Relaxed structures: Im-3m Na(110) on R-3m CdCN2(01-12)

3 cells of Na(110) on 2 of CdCN2(01-12), with [1-1-1] along [2-1-10]; the film is strained by +2.9% and −2.5% in the plane and −0.1% along its normal. The learned potential PET-MAD placed the film on the substrate, for up to three pairs of terminations. DFT then relaxed up to 6 Å on each side of the interface, with the rest of the substrate held and the rest of the film rigid, and the same atoms of each slab alone.

The interface (C14Cd14N28Na12), relaxed in r2SCAN+rVV10:
68
Lattice="3.5329 0 0 0 10.5452 0 0 0 43.2" pbc="T T F"
N 1.77 1.879 7.227
N 1.77 7.151 7.227
C 1.769 0.704 7.54
C 1.769 5.977 7.54
Cd 0.003 3.27 7.626
Cd 0.003 8.543 7.626
N 1.769 4.783 7.877
N 1.769 10.055 7.877
N 3.532 3.132 9.978
N 3.532 8.405 9.978
Cd 1.765 4.621 10.315
Cd 1.765 9.894 10.315
C 0 1.978 10.386
C 0 7.251 10.386
N 0.001 0.822 10.793
N 0.001 6.094 10.793
N 1.766 4.309 12.676
N 1.766 9.581 12.676
Cd 0 0.538 13.152
C 1.766 3.175 13.152
Cd 0 5.811 13.152
C 1.766 8.447 13.152
N 1.766 2.04 13.628
N 1.766 7.313 13.628
N 0 0.22 15.497
N 0 5.492 15.497
Cd 1.766 1.722 15.973
C 0 4.358 15.973
Cd 1.766 6.994 15.973
C 0 9.631 15.973
N 0 3.224 16.449
N 0 8.496 16.449
N 1.766 1.403 18.319
N 1.766 6.676 18.319
C 1.766 0.269 18.794
Cd 0 2.905 18.794
C 1.766 5.542 18.794
Cd 0 8.178 18.794
N 1.766 4.407 19.27
N 1.766 9.68 19.27
N 3.522 2.585 21.105
N 0.009 7.876 21.162
C 0.003 1.463 21.593
Cd 1.752 4.106 21.58
C 3.528 6.733 21.619
Cd 1.778 9.366 21.619
N 0.015 0.335 22.087
N 3.515 5.593 22.072
N 1.734 3.72 23.857
N 1.794 9.111 24.029
Cd 0.031 0.049 24.39
C 1.77 2.608 24.375
Cd 3.495 5.243 24.448
C 1.762 7.919 24.378
N 1.732 6.77 24.778
N 1.8 1.544 25.002
Na 0.025 2.396 26.675
Na 1.871 9.472 26.887
Na 1.643 5.963 27.046
Na 1.17 0.759 29.774
Na 2.617 4.168 29.774
Na 0.015 7.78 29.784
Na 0.084 2.481 32.639
Na 1.262 5.996 32.639
Na 2.439 9.511 32.639
Na 1.262 0.727 35.591
Na 2.439 4.242 35.591
Na 0.084 7.758 35.591

The strained slab of Im-3m Na(110) alone (Na12), relaxed in r2SCAN+rVV10:
12
Lattice="3.5329 0 0 0 10.5452 0 0 0 22.4" pbc="T T F"
Na 0.064 2.544 6.828
Na 1.246 6.063 6.813
Na 2.429 9.581 6.813
Na 1.274 0.795 9.699
Na 2.4 4.316 9.704
Na 0.094 7.827 9.697
Na 0.051 2.549 12.635
Na 1.229 6.064 12.635
Na 2.406 9.579 12.635
Na 1.229 0.795 15.587
Na 2.407 4.31 15.587
Na 0.051 7.825 15.587
